Relaxed surfaces of Pt2CuH2 (I4/mmm)

Miller indices refer to the conventional cell with roughly a = 3.0 Å, c = 11.1 Å. A slab's termination, or an adsorbate's site, needn't be the most stable one. Unless it was free, the lattice is the bulk crystal's, which may come from another functional.

A (001) slab (2 Cu, 4 H and 4 Pt atoms), relaxed in RPBE:
10
Lattice="3.0613 0 0 0 3.0613 0 0 0 25.2052" pbc="T T F"
H 0 1.531 7.4
Pt 1.531 1.531 8.269
Cu 0 0 9.814
Pt 1.531 1.531 11.429
H 0 1.531 12.496
H 1.531 0 12.71
Pt 0 0 13.776
Cu 1.531 1.531 15.391
Pt 0 0 16.936
H 1.531 0 17.805

A (001) slab with H added as an adsorbate (8 Cu, 17 H and 16 Pt atoms), relaxed in RPBE with the first 28 atoms held:
41
Lattice="6.1226 0 0 0 6.1226 0 0 0 25.2052" pbc="T T F"
H 0 1.531 6.15
H 3.061 1.531 6.15
H 0 4.592 6.15
H 3.061 4.592 6.15
Pt 1.531 1.531 7.019
Pt 4.592 1.531 7.019
Pt 1.531 4.592 7.019
Pt 4.592 4.592 7.019
Cu 0 0 8.564
Cu 3.061 0 8.564
Cu 0 3.061 8.564
Cu 3.061 3.061 8.564
Pt 1.531 1.531 10.179
Pt 4.592 1.531 10.179
Pt 1.531 4.592 10.179
Pt 4.592 4.592 10.179
H 0 1.531 11.246
H 3.061 1.531 11.246
H 0 4.592 11.246
H 3.061 4.592 11.246
H 1.531 0 11.46
H 4.592 0 11.46
H 1.531 3.061 11.46
H 4.592 3.061 11.46
Pt 0 0 12.526
Pt 3.061 0 12.526
Pt 0 3.061 12.526
Pt 3.061 3.061 12.526
Cu 1.492 4.592 14.122
Cu 4.631 4.592 14.122
Cu 1.512 1.531 14.151
Cu 4.611 1.531 14.151
Pt 3.062 3.1 15.641
Pt 3.062 6.084 15.641
Pt 0 3.091 15.785
Pt 0 6.093 15.785
H 0.001 1.531 16.582
H 1.579 3.188 16.574
H 4.544 3.188 16.575
H 1.579 5.996 16.574
H 4.544 5.996 16.575

A (001) slab with H added as an adsorbate (8 Cu, 17 H and 16 Pt atoms), relaxed in RPBE with the first 28 atoms held:
41
Lattice="6.1226 0 0 0 6.1226 0 0 0 25.2052" pbc="T T F"
H 0 1.531 6.15
H 3.061 1.531 6.15
H 0 4.592 6.15
H 3.061 4.592 6.15
Pt 1.531 1.531 7.019
Pt 4.592 1.531 7.019
Pt 1.531 4.592 7.019
Pt 4.592 4.592 7.019
Cu 0 0 8.564
Cu 3.061 0 8.564
Cu 0 3.061 8.564
Cu 3.061 3.061 8.564
Pt 1.531 1.531 10.179
Pt 4.592 1.531 10.179
Pt 1.531 4.592 10.179
Pt 4.592 4.592 10.179
H 0 1.531 11.246
H 3.061 1.531 11.246
H 0 4.592 11.246
H 3.061 4.592 11.246
H 1.531 0 11.46
H 4.592 0 11.46
H 1.531 3.061 11.46
H 4.592 3.061 11.46
Pt 0 0 12.526
Pt 3.061 0 12.526
Pt 0 3.061 12.526
Pt 3.061 3.061 12.526
Cu 1.489 1.537 14.125
Cu 4.633 1.537 14.125
Cu 1.489 4.585 14.125
Cu 4.633 4.585 14.125
Pt 3.061 0 15.558
Pt 3.061 3.061 15.626
Pt 0 3.061 15.726
Pt 0 0 15.836
H 1.609 0 16.517
H 4.514 0 16.517
H 1.565 3.061 16.55
H 4.558 3.061 16.55
H 0 0 17.399
